Relaxed surfaces of Sc5N4 (R-3m)

Miller indices refer to the conventional cell with roughly a = 3.2 Å, c = 39.4 Å. A slab's termination, or an adsorbate's site, needn't be the most stable one. Unless it was free, the lattice is the bulk crystal's, which may come from another functional.

A (0001) slab with H added as an adsorbate (HN12Sc15), relaxed in RPBE with the first 18 atoms held:
28
Lattice="0 5.6099 0 -4.8583 2.805 0 0 0 25.1176" pbc="T T F"
Sc 0 0 6.195
Sc -1.619 2.805 6.195
Sc -3.239 5.61 6.195
N -3.239 1.87 7.3
N 0 1.87 7.3
N -1.619 4.675 7.3
Sc -1.619 0.935 8.761
Sc -3.239 3.74 8.761
Sc 0 3.74 8.761
N 0 0 9.983
N -1.619 2.805 9.983
N -3.239 5.61 9.983
Sc -3.239 1.87 11.309
Sc 0 1.87 11.309
Sc -1.619 4.675 11.309
N -1.619 0.935 12.635
N -3.239 3.74 12.635
N 0 3.74 12.635
Sc -3.239 5.61 13.85
Sc 0 0 13.858
Sc -1.619 2.805 13.858
N -3.239 1.872 15.317
N -0.002 1.869 15.317
N -1.618 4.674 15.317
Sc -3.239 3.78 16.421
Sc -4.824 6.525 16.421
Sc -1.654 6.525 16.421
H -3.239 5.61 17.448

A (0001) slab with H added as an adsorbate (HN12Sc15), relaxed in RPBE with the first 18 atoms held:
28
Lattice="0 5.6099 0 -4.8583 2.805 0 0 0 25.1176" pbc="T T F"
Sc 0 0 6.195
Sc -1.619 2.805 6.195
Sc -3.239 5.61 6.195
N -3.239 1.87 7.3
N 0 1.87 7.3
N -1.619 4.675 7.3
Sc -1.619 0.935 8.761
Sc -3.239 3.74 8.761
Sc 0 3.74 8.761
N 0 0 9.983
N -1.619 2.805 9.983
N -3.239 5.61 9.983
Sc -3.239 1.87 11.309
Sc 0 1.87 11.309
Sc -1.619 4.675 11.309
N -1.619 0.935 12.635
N -3.239 3.74 12.635
N 0 3.74 12.635
Sc -4.855 2.803 13.857
Sc -1.622 2.803 13.857
Sc -3.239 5.613 13.857
N -3.239 1.87 15.195
N 0 1.87 15.383
N -1.619 4.675 15.383
Sc -1.686 0.974 16.438
Sc -3.239 3.663 16.438
Sc -4.791 6.584 16.438
H -3.239 1.87 17.672

A (0001) slab with OH added as an adsorbate (HN12OSc15), relaxed in RPBE with the first 18 atoms held:
29
Lattice="0 5.6099 0 -4.8583 2.805 0 0 0 25.1176" pbc="T T F"
Sc 0 0 6.195
Sc -1.619 2.805 6.195
Sc -3.239 5.61 6.195
N -3.239 1.87 7.3
N 0 1.87 7.3
N -1.619 4.675 7.3
Sc -1.619 0.935 8.761
Sc -3.239 3.74 8.761
Sc 0 3.74 8.761
N 0 0 9.983
N -1.619 2.805 9.983
N -3.239 5.61 9.983
Sc -3.239 1.87 11.309
Sc 0 1.87 11.309
Sc -1.619 4.675 11.309
N -1.619 0.935 12.635
N -3.239 3.74 12.635
N 0 3.74 12.635
Sc 0 0 13.852
Sc -1.619 2.805 13.864
Sc -3.239 5.61 13.864
N -3.255 1.879 15.31
N 0 1.852 15.309
N -1.603 4.684 15.309
Sc -1.583 0.914 16.43
Sc -3.276 3.719 16.431
Sc 0 3.782 16.431
O -4.858 2.804 17.694
H -0.001 0.005 18.66

A (0001) slab with OH added as an adsorbate (HN12OSc15), relaxed in RPBE with the first 18 atoms held:
29
Lattice="0 5.6099 0 -4.8583 2.805 0 0 0 25.1176" pbc="T T F"
Sc 0 0 6.195
Sc -1.619 2.805 6.195
Sc -3.239 5.61 6.195
N -3.239 1.87 7.3
N 0 1.87 7.3
N -1.619 4.675 7.3
Sc -1.619 0.935 8.761
Sc -3.239 3.74 8.761
Sc 0 3.74 8.761
N 0 0 9.983
N -1.619 2.805 9.983
N -3.239 5.61 9.983
Sc -3.239 1.87 11.309
Sc 0 1.87 11.309
Sc -1.619 4.675 11.309
N -1.619 0.935 12.635
N -3.239 3.74 12.635
N 0 3.74 12.635
Sc -4.857 2.804 13.859
Sc -1.621 2.804 13.859
Sc -3.239 5.612 13.859
N -3.239 1.87 15.211
N 0 1.869 15.378
N -1.619 4.676 15.377
Sc -1.68 0.97 16.432
Sc -3.238 3.672 16.431
Sc -4.8 6.578 16.431
O -3.243 7.482 17.783
H -3.244 7.482 18.751

A (0001) slab with O added as an adsorbate (N16OSc20), relaxed in RPBE with the first 20 atoms held:
37
Lattice="6.4778 0 0 -3.2389 5.6099 0 0 0 25.1176" pbc="T T F"
Sc 0 0 6.195
Sc 3.239 0 6.195
Sc -1.619 2.805 6.195
Sc 1.619 2.805 6.195
N 0 1.87 7.3
N 3.239 1.87 7.3
N -1.619 4.675 7.3
N 1.619 4.675 7.3
Sc 1.619 0.935 8.761
Sc 4.858 0.935 8.761
Sc 0 3.74 8.761
Sc 3.239 3.74 8.761
N 0 0 9.983
N 3.239 0 9.983
N -1.619 2.805 9.983
N 1.619 2.805 9.983
Sc 0 1.87 11.309
Sc 3.239 1.87 11.309
Sc -1.619 4.675 11.309
Sc 1.619 4.675 11.309
N 1.623 0.933 12.641
N 4.855 0.933 12.641
N 0 3.744 12.641
N 3.239 3.74 12.628
Sc 3.239 0 13.835
Sc 0 0.023 13.88
Sc -1.6 2.794 13.88
Sc 1.6 2.794 13.879
N 0 1.87 15.306
N 3.239 1.895 15.298
N -1.641 4.662 15.297
N 1.641 4.662 15.298
Sc 3.239 3.74 16.346
Sc 1.693 0.893 16.503
Sc 4.784 0.892 16.503
Sc 0.001 3.825 16.503
O 3.239 0 17.485
